Relaxed surfaces of EuZnSnIn2 (I4mm)

Miller indices refer to the conventional cell with roughly a = 4.6 Å, c = 11.7 Å. A slab's termination, or an adsorbate's site, needn't be the most stable one. Unless it was free, the lattice is the bulk crystal's, which may come from another functional.

A (112) slab (4 Eu, 8 In, 4 Sn and 4 Zn atoms, net moment 28.1 μB), relaxed in r2SCAN+rVV10 with the first 10 atoms held:
20
Lattice="6.6421 0 0 0 6.6285 0 0 0 25.3689" pbc="T T F"
Zn 3.321 2.107 10.604
Eu 0 3.377 11.34
In 1.661 0.125 11.376
In 4.982 0.125 11.376
Sn 3.321 4.329 11.891
Zn 0 0.443 13.478
Eu 3.321 1.713 14.214
In 1.661 5.09 14.25
In 4.982 5.09 14.25
Sn 0 2.665 14.765
Zn 0 3.401 8.087
In 1.859 1.521 8.277
In 4.783 1.521 8.277
Eu 3.321 4.781 8.616
Sn 0 5.914 8.83
Zn 3.321 5.68 16.464
Eu 0 0.185 16.959
In 1.556 3.635 17.235
In 5.086 3.635 17.235
Sn 3.321 1.363 17.746

A (105) slab (5 Eu, 10 In, 5 Sn and 5 Zn atoms, net moment 35.2 μB), relaxed in r2SCAN+rVV10 with the first 10 atoms held:
25
Lattice="4.6967 0 0 -2.3483 13.0681 0 0 0 25.5233" pbc="T T F"
In 0 12.696 11.446
Zn 2.348 2.321 11.608
Eu 0 5.075 11.896
Sn 2.348 7.668 11.853
In 2.348 10.586 12.477
In 0 8.476 13.507
Zn 0 11.169 13.67
Sn 2.348 3.448 13.915
Eu 0 0.855 13.958
In 2.348 6.366 14.538
Sn 0.001 3.143 7.629
Eu 2.347 0.764 8.224
In -0.002 6.027 8.334
In 2.349 4.01 9.397
Zn 2.347 6.776 9.38
Sn 2.349 11.776 9.592
Eu -0.001 9.257 9.944
In 0 1.775 10.435
In 0.001 4.592 15.714
Eu 2.349 9.71 15.854
Zn -0.001 7.385 16.062
Sn 0.001 12.191 16.091
In 2.349 2.015 16.515
Zn 0.001 2.517 17.509
In 2.35 12.878 17.943

A (213) slab (6 Eu, 12 In, 6 Sn and 6 Zn atoms, net moment 42.7 μB), relaxed in r2SCAN+rVV10 with the first 12 atoms held:
30
Lattice="6.6285 0 0 1.6639 10.3695 0 0 0 26.2923" pbc="T T F"
Eu 5.041 8.764 11.198
Zn 2.107 1.789 11.412
In 1.789 10.349 11.693
Sn 4.329 1.433 12.648
In 6.754 3.171 12.614
Eu 3.377 4.776 13.039
Zn 2.107 8.171 13.253
In 6.754 6.362 13.534
Sn 4.329 7.815 14.489
In 6.754 9.553 14.455
Eu 1.713 0.789 14.88
Zn 7.071 4.184 15.094
In 3.354 7.886 8.061
Zn 5.068 9.977 8.273
In 1.401 1.191 8.746
Sn 7.586 9.514 8.759
Eu 4.782 2.428 9.514
Zn 3.568 5.694 9.615
In 1.605 3.929 9.658
Sn 5.96 5.464 10.668
In 1.664 7.303 10.703
In 5.067 2.317 15.359
Sn 2.8 3.933 16.421
In 5.209 5.694 16.575
Eu 1.797 7.261 16.57
Zn 5.629 0.063 17.021
In 5.236 8.627 17.302
Eu 6.78 2.835 18.12
In 3.549 1.568 18.151
Sn 2.956 10.086 18.306

A (104) slab (9 Eu, 18 In, 9 Sn and 9 Zn atoms, net moment 64.2 μB), relaxed in r2SCAN+rVV10 with the first 20 atoms held:
45
Lattice="4.6967 0 0 0 22.0131 0 0 0 26.8226" pbc="T T F"
Sn 2.348 8.603 11.402
In 2.348 0.56 11.749
Zn 2.348 3.257 11.658
Eu 0 6.026 11.687
In 2.348 11.567 11.749
Sn 0 17.605 12.626
Zn 0 12.259 12.882
Eu 2.348 15.028 12.911
In 0 9.563 12.973
In 0 20.569 12.973
Sn 2.348 4.595 13.85
Eu 0 2.017 14.135
Zn 2.348 21.261 14.106
In 2.348 7.558 14.197
In 2.348 18.565 14.197
Sn 0 13.597 15.074
Zn 0 8.251 15.33
In 0 5.554 15.421
Eu 2.348 11.02 15.359
In 0 16.561 15.421
Sn 0 3.682 7.659
In 0 6.631 8.103
Eu 2.348 1.374 8.443
Sn 2.348 12.535 8.807
Zn 2.348 7.47 9.035
In 2.348 4.729 9.312
In 2.348 15.495 9.282
Eu 0 10.026 9.394
Sn 0 21.461 9.993
Zn 0 16.35 10.292
In 0 13.57 10.477
In 0 2.57 10.56
Eu 2.348 18.943 10.558
Sn 2.348 0.518 16.447
Eu 0 20.042 16.413
In 2.348 3.47 16.741
In 2.348 14.918 16.758
Zn 2.348 17.733 16.847
Eu 2.348 6.968 17.562
Sn 0 9.436 17.667
Zn 0 4.26 17.835
In 0 12.371 17.79
In 0 1.486 18.092
Zn 2.348 13.007 18.691
In 2.348 10.343 19.415

A (101) slab (3 Eu, 6 In, 3 Sn and 3 Zn atoms, net moment 21.4 μB), relaxed in r2SCAN+rVV10 with the first 5 atoms held:
15
Lattice="4.6967 0 0 -2.3483 6.1986 0 0 0 27.3857" pbc="T T F"
In 2.348 1.024 12.077
Zn 0 2.253 12.58
Sn 0 4.629 13.552
In 0 0.134 14.25
Eu 2.348 2.722 15.309
In 2.348 2.856 7.704
Zn 0 3.931 8.381
Sn 2.348 0.208 9.085
In 0 1.785 9.917
Eu 2.348 4.458 11.011
In 0 5.431 16.397
Zn 0 0.587 16.923
Sn 0 3.005 18.074
In 2.348 4.64 18.914
Eu 2.348 0.933 19.177

A (103) slab (4 Eu, 8 In, 4 Sn and 4 Zn atoms, net moment 28.9 μB), relaxed in r2SCAN+rVV10 with the first 10 atoms held:
20
Lattice="4.6967 0 0 -2.3483 9.0852 0 0 0 25.8395" pbc="T T F"
In 0 7.356 10.696
Sn 0 4.372 10.751
Eu 2.348 1.857 11.381
Zn 2.348 8.194 11.725
In 2.348 5.535 12.178
Sn 0 0.73 13.717
In 0 3.714 13.661
Eu 0 7.3 14.346
Zn 2.348 4.552 14.691
In 2.348 1.893 15.144
Sn 0 7.916 7.67
In 2.348 1.838 7.76
Zn 0 2.799 8.63
Eu 2.348 5.451 8.563
In 0 0.083 9.173
In 2.348 9.051 16.73
Sn 2.348 6.074 16.863
Eu 0 3.596 17.053
Zn 2.348 0.888 17.684
In 0 7.266 18.354
